Relaxed point defects in HgInAsSe (R3m)

Each is one defect in a periodic cell, named by the atoms that it adds and removes. Nearby atoms may have rearranged, and its site needn't be the most stable one. Unless it was free, the lattice is the bulk crystal's, which may come from another functional.

One As vacancy (As11Hg12In12Se12, charge +3), relaxed in r2SCAN+rVV10:
47
Lattice="-8.6222 2.489 -7.0914 -2.1556 -8.7116 -7.0914 -10.7778 1.2445 7.0914" pbc="T T T"
In -10.749 -3.182 -10.561
Se -4.426 -7.414 -8.142
Se -10.795 -3.839 -8.106
Se -15.137 -3.722 -8.124
Se -6.419 -3.699 -8.096
Se -8.638 -0.12 -8.143
Hg -17.271 -5.084 -7.118
Hg -8.545 -4.932 -7.056
Hg -10.921 -1.303 -7.138
Hg -13.084 -4.973 -7.019
Hg -15.121 -1.261 -7.038
As -4.335 -4.99 -4.571
As -17.213 -4.89 -4.552
As -19.308 -1.273 -4.562
As -10.729 -1.309 -4.575
As -6.489 -1.263 -4.569
As -12.969 2.562 -4.572
As -12.9 -4.993 -4.478
As -8.578 -4.956 -4.502
As -15.06 -1.227 -4.493
In -4.32 -2.496 -3.752
In -15.082 -6.187 -3.704
In -10.716 -6.192 -3.698
In -12.919 -2.505 -3.723
In -15.102 1.264 -3.721
In -6.455 -6.196 -3.621
In -17.175 -2.45 -3.59
In -8.594 -2.498 -3.624
In -11.249 0.973 -3.535
In -5.972 0.989 -3.467
Se -4.365 -2.516 -1.117
Se -12.906 -2.387 -1.097
Se -14.99 1.223 -1.096
Se -10.712 1.287 -1.067
Se -10.75 -6.208 -1.05
Se -8.636 -2.534 -1.036
Se -6.571 1.285 -1.016
Hg -14.978 -3.669 -0.053
Hg -10.885 -3.7 -0.038
Hg -4.436 -0.088 -0.045
Hg -17.139 0.077 -0.049
Hg -8.699 -0.127 0.066
Hg -12.857 0.048 0.11
As -8.623 0.031 2.608
As -12.914 0.007 2.652
In -10.74 -1.272 3.387
Hg -10.842 1.212 6.225

One As vacancy (As11Hg12In12Se12, charge +3), relaxed in HSE06:
47
Lattice="-8.6222 2.489 -7.0914 -2.1556 -8.7116 -7.0914 -10.7778 1.2445 7.0914" pbc="T T T"
In -10.747 -3.143 -10.552
Se -4.415 -7.421 -8.152
Se -8.637 -0.109 -8.154
Se -10.79 -3.821 -8.106
Se -15.139 -3.729 -8.128
Se -6.418 -3.7 -8.103
Hg -17.285 -5.077 -7.121
Hg -8.54 -4.928 -7.062
Hg -10.917 -1.29 -7.138
Hg -13.082 -4.968 -7.029
Hg -15.129 -1.266 -7.05
As -4.337 -4.977 -4.562
As -19.305 -1.266 -4.554
As -10.732 -1.313 -4.568
As -6.479 -1.269 -4.56
As -12.974 2.562 -4.568
As -12.904 -4.989 -4.479
As -8.577 -4.955 -4.501
As -17.209 -4.891 -4.548
As -15.06 -1.228 -4.496
In -15.083 -6.187 -3.705
In -10.716 -6.192 -3.707
In -12.921 -2.503 -3.714
In -4.308 -2.489 -3.74
In -15.098 1.261 -3.713
In -6.454 -6.194 -3.626
In -17.174 -2.45 -3.598
In -8.591 -2.496 -3.628
In -11.281 0.956 -3.527
In -5.937 0.972 -3.458
Se -10.767 -6.216 -1.062
Se -4.364 -2.516 -1.108
Se -12.908 -2.403 -1.087
Se -15.004 1.228 -1.086
Se -10.718 1.283 -1.064
Se -8.644 -2.534 -1.038
Se -6.553 1.282 -1.016
Hg -14.985 -3.678 -0.054
Hg -17.149 0.073 -0.051
Hg -10.886 -3.715 -0.038
Hg -4.423 -0.089 -0.047
Hg -8.693 -0.129 0.056
Hg -12.864 0.043 0.095
As -12.911 0.011 2.645
As -8.62 0.025 2.608
In -10.743 -1.267 3.385
Hg -10.846 1.208 6.25

One As vacancy (As11Hg12In12Se12, charge +1), loosely relaxed in HSE06:
47
Lattice="-8.6222 2.489 -7.0914 -2.1556 -8.7116 -7.0914 -10.7778 1.2445 7.0914" pbc="T T T"
Hg -10.943 -6.312 -12.924
In -10.777 -3.256 -10.677
Se -10.796 -3.807 -8.178
Se -15.11 -3.742 -8.159
Se -4.144 -7.624 -8.115
Se -6.452 -3.722 -8.101
Se -8.683 0.23 -8.123
Hg -10.724 -1.248 -7.251
Hg -17.36 -4.926 -7.215
Hg -13.026 -5.065 -7.052
Hg -8.607 -4.965 -7.023
As -4.366 -4.964 -4.643
As -17.177 -4.928 -4.575
As -10.736 -1.266 -4.642
As -6.484 -1.305 -4.644
As -19.317 -1.225 -4.58
As -12.931 2.532 -4.64
As -12.912 -4.948 -4.491
As -15.097 -1.249 -4.535
As -8.651 -5 -4.445
In -10.805 1.227 -3.886
In -4.299 -2.482 -3.77
In -6.458 -6.225 -3.681
In -8.62 -2.489 -3.681
In -12.917 -2.434 -3.716
In -15.036 1.231 -3.714
In -15.049 -6.224 -3.646
In -10.815 -6.248 -3.581
In -17.234 -2.49 -3.605
In -6.05 0.998 -3.585
Se -10.72 1.282 -1.236
Se -12.911 -2.467 -1.096
Se -8.643 -2.502 -1.068
Se -4.329 -2.492 -1.144
Se -15.067 1.258 -1.095
Se -6.544 1.271 -1.089
Se -11.024 -6.365 -0.921
Hg -15.051 -3.891 -0.183
Hg -17.376 0.118 -0.184
Hg -4.291 0.061 -0.156
Hg -10.794 -3.856 -0.131
Hg -6.461 -3.727 -0.029
Hg -12.914 0.02 -0.039
Hg -8.746 -0.031 0.033
As -12.899 0.018 2.541
As -8.59 -0.002 2.595
In -10.758 -1.223 3.439

One In vacancy (As12Hg12In11Se12, charge -3), loosely relaxed in r2SCAN+rVV10:
47
Lattice="-8.6222 2.489 -7.0914 -2.1556 -8.7116 -7.0914 -10.7778 1.2445 7.0914" pbc="T T T"
As -10.762 -6.219 -11.631
In -10.75 -3.72 -10.762
Se -4.286 -7.505 -8.189
Se -15.065 -3.774 -8.161
Se -10.768 -3.781 -8.153
Se -6.474 -3.741 -8.173
Se -8.641 0.034 -8.19
Hg -17.443 -4.868 -7.109
Hg -15.177 -1.299 -7.062
Hg -10.783 -1.294 -7.08
Hg -13.015 -4.999 -6.865
Hg -8.581 -4.96 -6.85
As -17.185 -5 -4.532
As -4.317 -5.001 -4.527
As -10.773 -1.292 -4.499
As -19.384 -1.187 -4.53
As -15.048 -1.229 -4.481
As -6.485 -1.247 -4.531
As -12.97 2.507 -4.503
As -12.523 -5.266 -4.362
As -8.936 -5.168 -4.324
In -14.916 -6.168 -3.763
In -12.926 -2.701 -3.769
In -15.267 1.345 -3.772
In -6.574 -6.141 -3.735
In -8.597 -2.636 -3.742
In -17.233 -2.488 -3.728
In -4.308 -2.492 -3.717
In -10.807 1.225 -3.726
In -6.436 1.25 -3.673
Se -10.755 -6.211 -1.391
Se -12.901 -2.505 -1.102
Se -8.643 -2.466 -1.075
Se -4.326 -2.5 -1.081
Se -15.084 1.283 -1.105
Se -10.756 1.251 -1.106
Se -6.501 1.269 -1.064
Hg -12.728 -7.356 -0.034
Hg -10.795 -3.963 -0.013
Hg -15.07 -3.762 -0.03
Hg -17.253 0.032 -0.035
Hg -12.932 0.003 -0.026
Hg -4.355 0.02 0.005
Hg -8.678 -0.086 0.221
As -12.928 0.002 2.563
As -8.661 0.489 2.72
In -10.642 -1.125 3.326

One In vacancy (As12Hg12In11Se12, charge -1), loosely relaxed in r2SCAN+rVV10:
47
Lattice="-8.6222 2.489 -7.0914 -2.1556 -8.7116 -7.0914 -10.7778 1.2445 7.0914" pbc="T T T"
As -10.787 -6.235 -11.582
In -10.854 -3.681 -10.854
Se -4.355 -7.44 -8.245
Se -10.852 -3.72 -8.192
Se -6.356 -3.672 -8.192
Se -8.621 -0.044 -8.246
Se -14.833 -3.697 -8.056
Hg -8.592 -4.96 -7.95
Hg -17.198 -4.723 -7.167
Hg -10.731 -1.269 -6.983
Hg -15.015 -1.198 -7.007
Hg -9.035 2.259 -6.999
Hg -12.953 -5.14 -6.771
As -17.241 -5.011 -4.591
As -19.423 -1.232 -4.591
As -4.46 -4.998 -4.511
As -6.552 -1.375 -4.515
As -10.814 -1.323 -4.424
As -15.062 -1.236 -4.437
As -13.02 2.49 -4.424
As -12.536 -5.324 -4.276
As -9.108 -5.264 -3.894
In -14.966 -6.197 -3.847
In -17.25 -2.498 -3.776
In -6.453 1.139 -3.767
In -12.975 -2.745 -3.735
In -4.323 -2.502 -3.676
In -10.845 1.203 -3.687
In -15.332 1.326 -3.735
In -6.634 -6.199 -3.554
In -8.681 -2.654 -3.558
Se -10.2 -5.893 -1.783
Se -12.833 -2.539 -1.078
Se -10.811 1.228 -1.083
Se -6.492 1.174 -1.105
Se -15.086 1.356 -1.078
Se -4.233 -2.444 -1.048
Se -8.465 -2.286 -0.968
Hg -10.535 -3.823 -0.076
Hg -14.945 -3.754 0.022
Hg -13.011 -0.041 -0.039
Hg -17.196 0.135 0.018
Hg -4.317 0.052 0.109
Hg -8.773 0.07 0.314
As -12.978 -0.028 2.543
As -8.719 0.511 2.811
In -10.692 -1.156 3.242

One In vacancy (As12Hg12In11Se12, charge +1), relaxed in r2SCAN+rVV10:
47
Lattice="-8.6222 2.489 -7.0914 -2.1556 -8.7116 -7.0914 -10.7778 1.2445 7.0914" pbc="T T T"
As -10.749 -6.217 -11.613
In -10.688 -3.762 -10.646
Se -15.14 -3.693 -8.296
Se -4.397 -7.431 -8.186
Se -8.642 -7.239 -8.163
Se -8.629 0.009 -8.176
Se -6.592 -3.837 -8.13
Se -10.478 -3.988 -8.026
Hg -10.719 -1.478 -7.255
Hg -17.286 -4.969 -7.177
Hg -12.862 -4.917 -7.242
Hg -6.532 -1.37 -7.176
Hg -4.376 -4.911 -7.103
Hg -15.057 -1.285 -7.069
Hg -8.027 -5.279 -5.937
As -12.884 -5.082 -4.571
As -17.21 -4.955 -4.593
As -6.397 -1.272 -4.56
As -10.811 -1.236 -4.632
As -12.963 2.461 -4.601
As -4.185 -5.002 -4.516
As -19.358 -1.226 -4.514
As -15.072 -1.229 -4.494
In -6.381 -6.242 -3.858
As -10.718 -6.085 -3.771
In -10.801 1.262 -3.751
In -15.09 -6.261 -3.706
In -17.213 -2.493 -3.664
In -12.895 -2.539 -3.701
In -6.414 1.248 -3.707
In -15.134 1.316 -3.708
In -4.293 -2.549 -3.628
In -8.632 -1.935 -3.453
Se -10.898 -6.265 -1.321
Se -12.943 -2.501 -1.095
Se -15.157 1.234 -1.089
Se -10.845 1.253 -1.122
Se -4.256 -2.534 -1.025
Se -8.638 -2.433 -0.942
Hg -4.487 0.006 -0.1
Hg -10.883 -3.827 0.008
Hg -12.998 -0.009 -0.045
Hg -0.185 -0.005 0.014
Hg -8.596 0.211 -0.024
As -12.982 -0.018 2.532
As -8.693 0.222 2.596
In -10.814 -1.196 3.388

One In vacancy (As12Hg12In11Se12, atomic moments summing to 0.5 μB), loosely relaxed in r2SCAN+rVV10:
47
Lattice="-8.6222 2.489 -7.0914 -2.1556 -8.7116 -7.0914 -10.7778 1.2445 7.0914" pbc="T T T"
As -10.747 -6.209 -11.613
In -10.719 -3.746 -10.668
Se -15.092 -3.719 -8.27
Se -4.36 -7.449 -8.173
Se -8.627 -0.036 -8.171
Se -8.626 -7.118 -8.055
Se -6.605 -3.816 -8.075
Se -10.48 -3.91 -8.04
Hg -12.811 -4.932 -7.238
Hg -10.836 -1.395 -7.211
Hg -17.253 -4.955 -7.127
Hg -4.375 -4.917 -7.104
Hg -15.173 -1.276 -7.062
Hg -6.456 -1.329 -7.109
Hg -8.222 -4.765 -5.584
As -12.849 -5.106 -4.561
As -10.811 -1.227 -4.614
As -12.936 2.44 -4.619
As -17.225 -4.958 -4.538
As -4.234 -4.994 -4.511
As -19.366 -1.241 -4.537
As -15.09 -1.248 -4.489
As -6.435 -1.195 -4.514
In -6.43 -6.274 -3.854
In -8.644 -2.457 -3.853
As -10.702 -6.173 -3.773
In -15.08 -6.259 -3.697
In -12.886 -2.54 -3.727
In -4.334 -2.515 -3.68
In -10.775 1.244 -3.731
In -15.113 1.306 -3.726
In -17.232 -2.487 -3.61
In -6.446 1.278 -3.592
Se -10.858 -6.263 -1.307
Se -8.614 -2.475 -1.175
Se -12.931 -2.52 -1.102
Se -4.341 -2.512 -1.065
Se -10.814 1.234 -1.106
Se -15.118 1.259 -1.103
Hg -4.492 0.014 -0.125
Hg -8.534 0.12 -0.132
Hg -10.751 -3.743 -0.035
Hg -12.99 -0.032 -0.038
Hg -0.121 -0.049 -0.008
As -12.97 -0.023 2.542
As -8.693 0.143 2.539
In -10.804 -1.224 3.396

One In vacancy (As12Hg12In11Se12, charge +1), loosely relaxed in HSE06:
47
Lattice="-8.6222 2.489 -7.0914 -2.1556 -8.7116 -7.0914 -10.7778 1.2445 7.0914" pbc="T T T"
As -10.75 -6.218 -11.62
In -10.684 -3.763 -10.664
Se -15.138 -3.696 -8.294
Se -4.394 -7.437 -8.187
Se -8.641 -7.276 -8.159
Se -8.634 0 -8.179
Se -6.565 -3.822 -8.128
Se -10.519 -3.959 -8.044
Hg -17.283 -4.974 -7.182
Hg -12.869 -4.928 -7.24
Hg -10.727 -1.463 -7.246
Hg -6.533 -1.36 -7.173
Hg -15.062 -1.284 -7.077
Hg -8.02 -5.287 -5.954
As -12.89 -5.085 -4.559
As -17.217 -4.951 -4.592
As -6.391 -1.26 -4.553
As -10.81 -1.233 -4.614
As -12.956 2.456 -4.597
As -4.184 -4.994 -4.519
As -19.356 -1.228 -4.516
As -15.067 -1.224 -4.497
In -6.358 -6.253 -3.851
As -10.759 -6.116 -3.753
In -15.1 -6.26 -3.704
In -17.209 -2.488 -3.665
In -12.894 -2.534 -3.696
In -15.124 1.32 -3.703
In -10.793 1.263 -3.746
In -6.419 1.257 -3.704
In -4.291 -2.543 -3.63
In -8.624 -1.899 -3.444
Se -10.898 -6.259 -1.305
Se -12.94 -2.497 -1.092
Se -15.154 1.235 -1.087
Se -10.842 1.251 -1.122
Se -4.265 -2.536 -1.029
Se -8.638 -2.435 -0.953
Hg -4.478 -0.005 -0.103
Hg -10.881 -3.819 -0.001
Hg -15.142 -3.675 -0.02
Hg -12.996 -0.007 -0.047
Hg -0.19 -0.017 0
Hg -8.603 0.202 -0.031
As -12.979 -0.014 2.535
As -8.697 0.211 2.594
In -10.818 -1.199 3.388

One In vacancy (As12Hg12In11Se12, atomic moments summing to 0.5 μB), loosely relaxed in HSE06:
47
Lattice="-8.6222 2.489 -7.0914 -2.1556 -8.7116 -7.0914 -10.7778 1.2445 7.0914" pbc="T T T"
As -10.746 -6.209 -11.62
In -10.714 -3.744 -10.687
Se -15.093 -3.726 -8.256
Se -4.358 -7.456 -8.18
Se -8.634 -0.035 -8.176
Se -8.631 -7.17 -8.069
Se -10.527 -3.889 -8.06
Se -6.582 -3.804 -8.074
Hg -12.82 -4.947 -7.227
Hg -10.841 -1.388 -7.211
Hg -17.256 -4.962 -7.138
Hg -4.37 -4.93 -7.114
Hg -15.17 -1.278 -7.075
Hg -6.462 -1.321 -7.119
Hg -8.207 -4.755 -5.569
As -10.812 -1.227 -4.606
As -12.936 2.44 -4.612
As -12.852 -5.117 -4.544
As -4.227 -4.983 -4.517
As -17.227 -4.949 -4.545
As -19.359 -1.245 -4.542
As -15.084 -1.243 -4.494
As -6.424 -1.188 -4.521
In -6.398 -6.28 -3.833
As -10.723 -6.186 -3.762
In -8.634 -2.421 -3.83
In -15.09 -6.258 -3.7
In -12.884 -2.542 -3.722
In -4.328 -2.508 -3.679
In -10.771 1.246 -3.732
In -15.112 1.311 -3.72
In -17.224 -2.482 -3.61
In -6.442 1.285 -3.606
Se -10.863 -6.265 -1.306
Se -8.621 -2.478 -1.159
Se -12.934 -2.516 -1.102
Se -4.342 -2.51 -1.067
Se -10.815 1.233 -1.108
Se -15.115 1.255 -1.1
Hg -4.483 0.01 -0.125
Hg -8.549 0.115 -0.125
Hg -10.762 -3.743 -0.044
Hg -0.126 -0.056 -0.017
Hg -12.986 -0.03 -0.043
As -12.963 -0.02 2.544
As -8.702 0.145 2.551
In -10.807 -1.23 3.395

One In vacancy (As12Hg12In11Se12, charge -3), relaxed in HSE06:
47
Lattice="-8.6222 2.489 -7.0914 -2.1556 -8.7116 -7.0914 -10.7778 1.2445 7.0914" pbc="T T T"
As -10.765 -6.22 -11.619
In -10.748 -3.722 -10.756
Se -4.293 -7.498 -8.193
Se -15.075 -3.763 -8.171
Se -6.465 -3.736 -8.173
Se -8.638 0.024 -8.194
Se -10.773 -3.775 -8.148
Hg -17.435 -4.881 -7.102
Hg -15.173 -1.297 -7.067
Hg -10.786 -1.293 -7.089
Hg -13.03 -4.995 -6.881
Hg -8.578 -4.957 -6.876
As -17.193 -4.993 -4.519
As -4.306 -4.997 -4.523
As -10.774 -1.291 -4.501
As -19.384 -1.197 -4.518
As -15.045 -1.226 -4.48
As -6.476 -1.239 -4.525
As -12.969 2.507 -4.503
As -12.545 -5.249 -4.37
As -8.908 -5.15 -4.347
In -14.923 -6.162 -3.765
In -12.927 -2.694 -3.768
In -15.259 1.341 -3.77
In -6.563 -6.137 -3.743
In -8.59 -2.626 -3.747
In -17.226 -2.483 -3.723
In -4.3 -2.488 -3.717
In -10.807 1.224 -3.724
In -6.437 1.255 -3.665
Se -10.768 -6.215 -1.328
Se -12.91 -2.505 -1.102
Se -8.637 -2.477 -1.082
Se -4.326 -2.501 -1.082
Se -10.763 1.247 -1.103
Se -15.088 1.272 -1.104
Se -6.498 1.262 -1.058
Hg -12.752 -7.369 -0.028
Hg -10.8 -3.948 -0.008
Hg -15.07 -3.764 -0.033
Hg -17.255 0.031 -0.037
Hg -12.934 0 -0.032
Hg -4.354 0.016 -0.001
Hg -8.682 -0.098 0.204
As -12.919 0.006 2.567
As -8.658 0.458 2.708
In -10.641 -1.136 3.324

One In vacancy (As12Hg12In11Se12, charge -1), loosely relaxed in HSE06:
47
Lattice="-8.6222 2.489 -7.0914 -2.1556 -8.7116 -7.0914 -10.7778 1.2445 7.0914" pbc="T T T"
As -10.742 -6.159 -11.662
In -10.75 -3.67 -10.769
Se -4.282 -7.556 -8.213
Se -15.142 -3.784 -8.183
Se -10.807 -3.819 -8.164
Se -6.459 -3.793 -8.203
Se -8.69 -0.14 -8.026
Hg -17.433 -5.121 -7.197
Hg -4.388 -5.143 -7.079
Hg -6.448 -1.322 -7.082
Hg -15.075 -1.4 -6.993
Hg -10.92 -1.415 -7.015
Hg -13.08 -4.893 -6.857
Hg -8.592 -4.825 -6.86
As -17.199 -4.967 -4.623
As -4.306 -4.965 -4.513
As -6.465 -1.237 -4.49
As -13.009 2.556 -4.497
As -12.584 -5.185 -4.366
As -8.919 -5.146 -4.355
As -15.04 -1.154 -4.439
As -10.76 -1.244 -4.449
As -19.337 -1.114 -4.389
In -14.95 -6.13 -3.785
In -6.56 -6.089 -3.758
In -12.905 -2.623 -3.76
In -8.591 -2.632 -3.786
In -17.18 -2.486 -3.757
In -10.826 1.305 -3.788
In -6.417 1.287 -3.753
In -4.284 -2.466 -3.704
In -15.278 1.41 -3.66
Se -10.779 -6.767 -1.717
Se -12.993 -2.547 -1.094
Se -8.576 -2.521 -1.077
Se -4.345 -2.545 -1.07
Se -15.024 1.083 -1.053
Se -10.838 1.307 -1.116
Se -6.36 1.335 -1.108
Hg -8.59 0.082 -0.868
Hg -19.246 3.657 -0.068
Hg -4.271 -0.091 0.028
Hg -12.887 -0.119 0.095
Hg -10.838 -3.241 0.188
As -12.873 0.012 2.656
As -8.701 0.739 3.241
In -10.632 -1.063 3.594

One Se vacancy (As12Hg12In12Se11, charge +2), relaxed in r2SCAN+rVV10:
47
Lattice="-8.6222 2.489 -7.0914 -2.1556 -8.7116 -7.0914 -10.7778 1.2445 7.0914" pbc="T T T"
As -10.751 -6.21 -11.515
In -10.811 -3.7 -10.786
Se -4.31 -7.437 -8.161
Se -15.1 -3.682 -8.181
Se -10.767 -3.73 -8.162
Se -6.475 -3.732 -8.184
Se -8.591 0.001 -8.159
Hg -8.621 -4.977 -7.11
Hg -12.948 -4.948 -7.124
Hg -10.798 -1.261 -7.114
Hg -4.388 -4.973 -7.043
Hg -6.495 -1.298 -7.043
Hg -15.063 -1.213 -7.039
Hg -16.834 -5.231 -6.924
Hg -9.045 2.258 -6.891
As -8.582 -4.963 -4.522
As -4.333 -4.962 -4.496
As -12.978 -4.936 -4.526
As -6.468 -1.279 -4.496
As -15.057 -1.229 -4.493
As -10.758 -1.194 -4.544
As -12.88 2.474 -4.539
As -17.24 -4.981 -4.442
As -19.394 -1.245 -4.44
In -10.783 -6.237 -4.209
In -15.073 -6.262 -3.678
In -6.456 -6.267 -3.713
In -17.196 -2.469 -3.713
In -8.657 -2.471 -3.716
In -4.301 -2.483 -3.684
In -12.872 -2.446 -3.723
In -6.453 1.189 -3.696
In -15.021 1.269 -3.714
In -10.754 1.254 -3.616
Se -12.991 -2.504 -1.104
Se -8.604 -2.539 -1.091
Se -4.303 -2.483 -1.073
Se -15.131 1.22 -1.097
Se -6.466 1.251 -1.072
Se -10.782 1.243 -1.012
Hg -12.975 -0.017 -0.019
Hg -8.61 -0.043 -0.041
Hg -4.351 -0.011 -0.016
Hg -10.83 -3.258 0.171
As -8.606 -0.073 2.558
As -12.941 -0.008 2.553
In -10.802 -1.219 3.415

One Se vacancy (As12Hg12In12Se11), loosely relaxed in r2SCAN+rVV10:
47
Lattice="-8.6222 2.489 -7.0914 -2.1556 -8.7116 -7.0914 -10.7778 1.2445 7.0914" pbc="T T T"
As -10.761 -6.203 -11.58
In -10.716 -3.64 -10.902
Se -8.638 -0.055 -8.307
Se -4.296 -7.391 -8.15
Se -10.723 -3.681 -8.243
Se -6.559 -3.722 -8.207
Se -15.027 -3.645 -8.134
Hg -12.816 -4.933 -7.06
Hg -6.563 -1.26 -7.062
Hg -16.835 -5.2 -6.965
Hg -8.698 -4.988 -6.984
Hg -10.81 -1.238 -7.041
Hg -8.956 2.237 -7.002
As -4.325 -4.957 -4.562
As -17.218 -4.945 -4.46
As -12.876 -4.939 -4.464
As -15.125 -1.181 -4.51
As -10.787 -1.234 -4.475
As -6.463 -1.246 -4.498
As -12.922 2.511 -4.48
As -8.666 -4.947 -4.404
In -17.331 -2.392 -3.764
In -15.028 -6.215 -3.681
In -6.468 -6.189 -3.687
In -4.284 -2.485 -3.691
In -6.442 1.236 -3.702
In -15.127 1.313 -3.694
In -12.995 -2.436 -3.648
In -8.609 -2.44 -3.58
In -10.77 1.253 -3.642
In -10.792 -6.01 -3.208
Se -12.805 -2.559 -1.052
Se -4.325 -2.463 -1.062
Se -15.1 1.193 -1.061
Se -6.453 1.272 -1.062
Se -8.802 -2.445 -0.964
Se -10.763 1.288 -1.02
Hg -10.743 -4.776 -0.607
Hg -15.079 -3.538 -0.061
Hg -6.604 -3.58 0.002
Hg -12.902 -0.1 0
Hg -4.318 0.021 0.037
Hg -8.604 0.068 0.147
As -10.776 -3.813 2.115
As -12.915 0.007 2.572
As -8.638 0.208 2.752
In -10.729 -1.339 3.174

One Se vacancy (As12Hg12In12Se11, charge +2), relaxed in HSE06:
47
Lattice="-8.6222 2.489 -7.0914 -2.1556 -8.7116 -7.0914 -10.7778 1.2445 7.0914" pbc="T T T"
As -10.75 -6.21 -11.517
In -10.807 -3.703 -10.781
Se -4.313 -7.442 -8.164
Se -15.099 -3.691 -8.175
Se -10.775 -3.729 -8.157
Se -6.475 -3.733 -8.176
Se -8.598 0 -8.163
Hg -12.949 -4.955 -7.131
Hg -8.625 -4.98 -7.123
Hg -10.802 -1.263 -7.113
Hg -4.385 -4.977 -7.049
Hg -6.498 -1.296 -7.05
Hg -15.063 -1.216 -7.048
Hg -16.829 -5.238 -6.924
Hg -9.053 2.253 -6.896
As -8.574 -4.957 -4.529
As -4.331 -4.963 -4.494
As -12.978 -4.935 -4.527
As -6.464 -1.275 -4.494
As -15.056 -1.228 -4.493
As -10.758 -1.197 -4.536
As -12.882 2.476 -4.532
As -17.241 -4.977 -4.441
As -19.392 -1.248 -4.439
In -10.777 -6.231 -4.24
In -15.075 -6.258 -3.682
In -6.453 -6.264 -3.71
In -17.194 -2.467 -3.706
In -8.65 -2.468 -3.711
In -4.3 -2.484 -3.677
In -12.873 -2.447 -3.718
In -6.452 1.196 -3.691
In -15.021 1.269 -3.711
In -10.753 1.256 -3.623
Se -12.987 -2.499 -1.097
Se -8.609 -2.533 -1.084
Se -4.303 -2.484 -1.065
Se -15.125 1.218 -1.091
Se -6.468 1.243 -1.068
Se -10.785 1.241 -1.023
Hg -12.971 -0.016 -0.018
Hg -8.615 -0.039 -0.047
Hg -4.354 -0.013 -0.016
Hg -10.829 -3.246 0.172
As -8.605 -0.072 2.558
As -12.942 -0.007 2.561
In -10.8 -1.22 3.41

One Se vacancy (As12Hg12In12Se11), relaxed in HSE06:
47
Lattice="-8.6222 2.489 -7.0914 -2.1556 -8.7116 -7.0914 -10.7778 1.2445 7.0914" pbc="T T T"
As -10.755 -6.203 -11.58
In -10.72 -3.647 -10.892
Se -8.64 -0.058 -8.295
Se -4.304 -7.405 -8.162
Se -10.736 -3.688 -8.229
Se -6.549 -3.722 -8.198
Se -15.033 -3.652 -8.135
Hg -12.827 -4.94 -7.062
Hg -6.559 -1.263 -7.066
Hg -16.813 -5.215 -6.956
Hg -8.697 -4.987 -6.995
Hg -10.819 -1.244 -7.049
Hg -8.979 2.224 -7.001
As -4.32 -4.95 -4.553
As -17.224 -4.944 -4.453
As -12.882 -4.931 -4.464
As -15.118 -1.179 -4.506
As -10.785 -1.228 -4.478
As -6.463 -1.245 -4.495
As -12.921 2.517 -4.48
As -8.652 -4.938 -4.412
In -17.315 -2.396 -3.752
In -15.031 -6.212 -3.691
In -6.462 -6.185 -3.686
In -4.285 -2.48 -3.685
In -12.988 -2.431 -3.653
In -6.442 1.236 -3.692
In -15.117 1.312 -3.689
In -8.61 -2.435 -3.587
In -10.767 1.259 -3.648
In -10.785 -6.001 -3.243
Se -12.84 -2.543 -1.059
Se -4.328 -2.462 -1.058
Se -15.098 1.196 -1.058
Se -6.459 1.268 -1.052
Se -8.77 -2.441 -0.978
Se -10.767 1.288 -1.029
Hg -10.747 -4.747 -0.618
Hg -15.083 -3.553 -0.059
Hg -6.597 -3.587 0
Hg -12.902 -0.097 -0.007
Hg -4.323 0.018 0.03
Hg -8.613 0.067 0.136
As -10.773 -3.824 2.151
As -12.917 0.007 2.572
As -8.631 0.199 2.749
In -10.733 -1.332 3.184

One Se vacancy (As12Hg12In12Se11, charge +1, atomic moments summing to 0.7 μB), relaxed in HSE06:
47
Lattice="-8.6222 2.489 -7.0914 -2.1556 -8.7116 -7.0914 -10.7778 1.2445 7.0914" pbc="T T T"
As -10.776 -6.22 -11.558
In -10.733 -3.661 -10.883
Se -8.628 -0.066 -8.287
Se -10.721 -3.688 -8.227
Se -6.529 -3.707 -8.215
Se -4.299 -7.397 -8.144
Se -15.023 -3.648 -8.133
Hg -12.824 -4.927 -7.067
Hg -6.535 -1.254 -7.075
Hg -10.806 -1.243 -7.058
Hg -16.811 -5.214 -6.963
Hg -8.667 -4.973 -7.019
Hg -9.003 2.206 -6.976
As -4.318 -4.957 -4.562
As -17.22 -4.961 -4.461
As -12.885 -4.936 -4.466
As -15.127 -1.177 -4.518
As -10.792 -1.229 -4.481
As -6.466 -1.248 -4.504
As -12.925 2.509 -4.481
As -8.645 -4.944 -4.436
In -17.329 -2.414 -3.77
In -15.037 -6.224 -3.673
In -6.477 -6.201 -3.681
In -4.307 -2.495 -3.682
In -13.009 -2.439 -3.656
In -6.455 1.221 -3.69
In -15.139 1.308 -3.692
In -8.628 -2.449 -3.598
In -10.789 1.245 -3.614
In -10.79 -5.99 -3.226
Se -12.835 -2.537 -1.061
Se -4.311 -2.453 -1.053
Se -15.081 1.199 -1.056
Se -8.747 -2.423 -0.978
Se -10.765 1.291 -0.997
Se -6.453 1.275 -1.05
Hg -10.728 -4.684 -0.637
Hg -15.082 -3.553 -0.068
Hg -6.576 -3.584 -0.016
Hg -12.896 -0.092 -0.002
Hg -4.311 0.033 0.024
Hg -8.601 0.078 0.142
As -10.775 -3.822 2.135
As -12.927 0.004 2.576
As -8.641 0.212 2.758
In -10.756 -1.343 3.194
